Relaxed crystal structures

MgInSi (I4/mmm), relaxed in r2SCAN:
{"group": "I4/mmm", "cell": {"a": 4.355, "c": 13.203}, "sites": [["Mg", "4c", 0, 0.5, 0], ["In", "4e", 0, 0, 0.1655], ["Si", "4e", 0, 0, 0.3654]]}

MgInSi (Pnma), relaxed in r2SCAN:
{"group": "Pnma", "cell": {"a": 6.708, "b": 4.214, "c": 8.996}, "sites": [["Mg", "4c", 0.015, 0.75, 0.3461], ["In", "4c", 0.3467, 0.25, 0.4059], ["Si", "4c", 0.2484, 0.25, 0.108]]}

MgInSi (Cmcm), relaxed in r2SCAN:
{"group": "Cmcm", "cell": {"a": 4.459, "b": 15.468, "c": 3.703}, "sites": [["Si", "4c", 0, 0.0483, 0.25], ["Mg", "4c", 0.5, 0.0833, 0.75], ["In", "4c", 0, 0.221, 0.25]]}

MgInSi (Cmcm), relaxed in r2SCAN:
{"group": "Cmcm", "cell": {"a": 3.819, "b": 238.262, "c": 3.787}, "sites": [["Si", "4c", 0, 0.0029, 0.25], ["Si", "4c", 0.5, 0.0086, 0.25], ["Si", "4c", 0.5, 0.0144, 0.75], ["Si", "4c", 0, 0.0202, 0.75], ["Si", "4c", 0, 0.0259, 0.25], ["Si", "4c", 0.5, 0.0317, 0.25], ["Si", "4c", 0.5, 0.0375, 0.75], ["Si", "4c", 0, 0.0432, 0.75], ["Si", "4c", 0, 0.049, 0.25], ["Si", "4c", 0.5, 0.0547, 0.25], ["Si", "4c", 0.5, 0.0605, 0.75], ["Si", "4c", 0, 0.0664, 0.75], ["Si", "4c", 0, 0.0724, 0.25], ["Mg", "4c", 0.5, 0.0768, 0.75], ["Mg", "4c", 0.5, 0.0906, 0.75], ["Mg", "4c", 0.5, 0.1042, 0.75], ["Mg", "4c", 0.5, 0.1177, 0.75], ["Mg", "4c", 0.5, 0.1313, 0.75], ["Mg", "4c", 0.5, 0.1448, 0.75], ["Mg", "4c", 0.5, 0.1583, 0.75], ["Mg", "4c", 0.5, 0.1719, 0.75], ["Mg", "4c", 0.5, 0.1854, 0.75], ["Mg", "4c", 0.5, 0.1989, 0.75], ["Mg", "4c", 0.5, 0.2125, 0.75], ["Mg", "4c", 0.5, 0.2259, 0.75], ["Mg", "4c", 0.5, 0.2396, 0.75], ["In", "4c", 0, 0.084, 0.25], ["In", "4c", 0, 0.0976, 0.25], ["In", "4c", 0, 0.111, 0.25], ["In", "4c", 0, 0.1245, 0.25], ["In", "4c", 0, 0.1381, 0.25], ["In", "4c", 0, 0.1516, 0.25], ["In", "4c", 0, 0.1651, 0.25], ["In", "4c", 0, 0.1786, 0.25], ["In", "4c", 0, 0.1921, 0.25], ["In", "4c", 0, 0.2057, 0.25], ["In", "4c", 0, 0.2192, 0.25], ["In", "4c", 0, 0.2328, 0.25], ["In", "4c", 0, 0.2466, 0.25]]}

MgIn (P4/mmm), no spin, relaxed in r2SCAN:
{"group": "P4/mmm", "cell": {"a": 3.218, "c": 4.38}, "sites": [["Mg", "1a", 0, 0, 0], ["In", "1d", 0.5, 0.5, 0.5]]}

MgInSi (P-1), relaxed in r2SCAN:
{"group": "P-1", "cell": {"a": 6.569, "b": 6.535, "c": 42.877, "alpha": 92.3, "beta": 92.01, "gamma": 120.18}, "sites": [["Si", "2i", 0.0138, 0.0142, 0.0276], ["Si", "2i", 0.3479, 0.6791, 0.0275], ["Si", "2i", 0.6791, 0.3487, 0.0276], ["Si", "2i", 0.3555, 0.022, 0.0461], ["Si", "2i", 0.69, 0.6922, 0.0472], ["Si", "2i", 0.0206, 0.3566, 0.0461], ["Si", "2i", 0.3766, 0.0462, 0.101], ["Si", "2i", 0.7145, 0.7181, 0.1029], ["Si", "2i", 0.0427, 0.3831, 0.101], ["Si", "2i", 0.7205, 0.0642, 0.1219], ["Si", "2i", 0.3817, 0.3875, 0.1201], ["Si", "2i", 0.0588, 0.7259, 0.1224], ["In", "2i", 0.3445, 0.3237, 0.1806], ["In", "2i", 0.8205, 0.2829, 0.1802], ["Mg", "2i", 0.3145, 0.7919, 0.1771], ["Mg", "2i", 0.8348, 0.7923, 0.1737], ["In", "2i", 0.1743, -0.0303, 0.2353], ["In", "2i", 0.6751, -0.0372, 0.2356], ["Mg", "2i", 0.1792, 0.4731, 0.2368], ["Mg", "2i", 0.6822, 0.4753, 0.2366], ["In", "2i", 0.0227, 0.6364, 0.295], ["In", "2i", 0.5264, 0.6406, 0.2947], ["Mg", "2i", 0.0252, 0.1376, 0.2944], ["Mg", "2i", 0.5221, 0.1372, 0.294], ["In", "2i", 0.3732, 0.3105, 0.3531], ["In", "2i", 0.8754, 0.3139, 0.3529], ["Mg", "2i", 0.3759, 0.8135, 0.3531], ["Mg", "2i", 0.8742, 0.8139, 0.3532], ["In", "2i", 0.2245, -0.0136, 0.4118], ["In", "2i", 0.7229, -0.0158, 0.4117], ["Mg", "2i", 0.2233, 0.4863, 0.4118], ["Mg", "2i", 0.7247, 0.4859, 0.4118], ["In", "2i", 0.0741, 0.6618, 0.4707], ["In", "2i", 0.5744, 0.661, 0.4706], ["Mg", "2i", 0.074, 0.1617, 0.4705], ["Mg", "2i", 0.5748, 0.1616, 0.4707]]}

MgInSi (P21/c), relaxed in r2SCAN:
{"group": "P2_1/c", "cell": {"a": 61.925, "b": 3.878, "c": 6.655, "beta": 91.56}, "sites": [["Si", "4e", 0.019, -0.001, 0.0049], ["Si", "4e", 0.0317, 0.0019, 0.3423], ["Si", "4e", 0.0698, 0.0058, 0.352], ["Si", "4e", 0.0824, -0.0077, 0.6894], ["Si", "4e", 0.1205, -0.0121, 0.6986], ["Si", "4e", 0.1331, 0.0163, 0.0352], ["In", "4e", 0.1744, 0.2105, 0.0405], ["Mg", "4e", 0.2029, 0.7497, 0.2979], ["In", "4e", 0.2322, 0.243, 0.0557], ["Mg", "4e", 0.2602, 0.7501, 0.3131], ["In", "4e", 0.2883, 0.251, 0.0706], ["Mg", "4e", 0.3168, 0.7501, 0.3283], ["In", "4e", 0.3452, 0.2525, 0.0858], ["Mg", "4e", 0.3735, 0.75, 0.343], ["In", "4e", 0.4019, 0.2499, 0.1002], ["Mg", "4e", 0.4302, 0.75, 0.3573], ["In", "4e", 0.459, 0.2493, 0.1146], ["Mg", "4e", 0.4857, 0.7499, 0.3714]]}

MgInSi (P-3m1), relaxed in r2SCAN:
{"group": "P-3m1", "cell": {"a": 4.372, "c": 8.785}, "sites": [["Mg", "2d", "1/3", "2/3", 0.8977], ["Si", "2d", "1/3", "2/3", 0.2116], ["In", "2c", 0, 0, 0.3398]]}

MgInSi (P21/m), relaxed in r2SCAN:
{"group": "P2_1/m", "cell": {"a": 5.261, "b": 3.688, "c": 6.979, "beta": 103.4}, "sites": [["Mg", "2e", 0.1692, 0.25, 0.1853], ["In", "2e", 0.7427, 0.25, 0.4624], ["Si", "2e", 0.6355, 0.25, 0.0644]]}
